Relaxed structures: In0.375Ga0.625As/In0.75Al0.25P on In0.375Ga0.625As(001)

Each layer is strained to the substrate's lattice, and an alloy is one quasirandom cell.

A superlattice of the two layers (Al5As24Ga15In28P24), relaxed in r2SCAN:
96
Lattice="8.2222 0 0 0 8.2222 0 0 0 34.6449" pbc="T T T"
Ga 0.005 4.16 0.722
Ga 4.107 4.15 0.732
In 0.005 8.188 0.734
Ga 4.106 8.174 0.741
As 2.056 4.202 2.1
As 6.167 4.204 2.091
As 2.162 8.123 2.211
As 6.061 8.121 2.201
In 2.095 2.088 3.628
In 6.128 2.088 3.621
Ga 2.091 6.124 3.62
Ga 6.132 6.125 3.615
As -0.001 6.159 4.948
As 8.221 2.047 5.129
As 4.113 6.059 5.068
As 4.114 2.162 5.249
In 0 4.152 6.624
Ga 4.112 4.154 6.634
In 0 8.168 6.628
In 4.112 8.18 6.629
As 2.158 4.132 8.112
As 6.065 4.132 8.113
As 2.057 8.216 8.223
As 6.166 8.216 8.224
Ga 2.09 2.095 9.533
Ga 6.133 2.095 9.533
Ga 2.09 6.142 9.527
Ga 6.134 6.142 9.528
As 0.001 6.074 10.822
As 0.001 2.164 10.869
As 4.112 6.169 10.929
As 4.112 2.056 10.978
Ga 4.112 4.145 12.323
Ga 0 4.152 12.307
In 0 8.202 12.331
Ga 4.112 8.188 12.341
As 2.054 4.199 13.684
As 6.17 4.198 13.687
As 2.159 8.13 13.804
As 6.064 8.131 13.806
In 2.093 2.092 15.225
In 6.13 2.092 15.231
Ga 2.09 6.123 15.211
Ga 6.133 6.123 15.214
As 0.002 6.158 16.545
As 4.11 6.038 16.648
As 0.004 2.051 16.744
As 4.108 2.175 16.849
In 0.003 4.161 18.24
Al 4.108 4.157 18.248
In 0.004 8.161 18.236
In 4.108 8.168 18.186
P 6.053 4.146 19.609
P 2.17 4.154 19.626
P 2.08 8.181 19.698
P 6.143 8.19 19.681
In 2.119 2.071 21.107
In 6.104 2.071 21.099
In 2.123 6.15 21.208
In 6.107 6.15 21.171
P 8.219 2.065 22.489
P 8.206 6.159 22.574
P 4.115 2.055 22.704
P 4.138 6.166 22.787
Al 4.129 0.027 24.014
In 8.196 0.03 24.003
Al 4.13 4.084 24.007
In 8.196 4.083 24.001
P 2.163 0.004 25.335
P 2.156 4.106 25.31
P 6.049 0.106 25.429
P 6.059 4.004 25.404
In 2.11 2.068 26.805
Al 6.111 2.07 26.801
In 2.115 6.152 26.801
In 6.111 6.153 26.798
P 8.119 2.053 28.094
P 0 6.171 28.198
P 4.217 2.149 28.256
P 4.115 6.074 28.362
In 8.2 0.032 29.643
In 8.201 4.08 29.633
In 4.132 0.03 29.689
Al 4.131 4.083 29.654
P 2.162 4.069 30.99
P 6.058 4.089 31.036
P 2.042 0.033 31.123
P 6.18 0.019 31.171
In 2.088 6.122 32.501
In 6.137 6.124 32.547
In 2.088 2.095 32.601
In 6.135 2.097 32.619
P 0.013 6.056 33.96
P 0.005 2.172 34.064
P 4.099 6.162 34.058
P 4.106 2.053 34.165
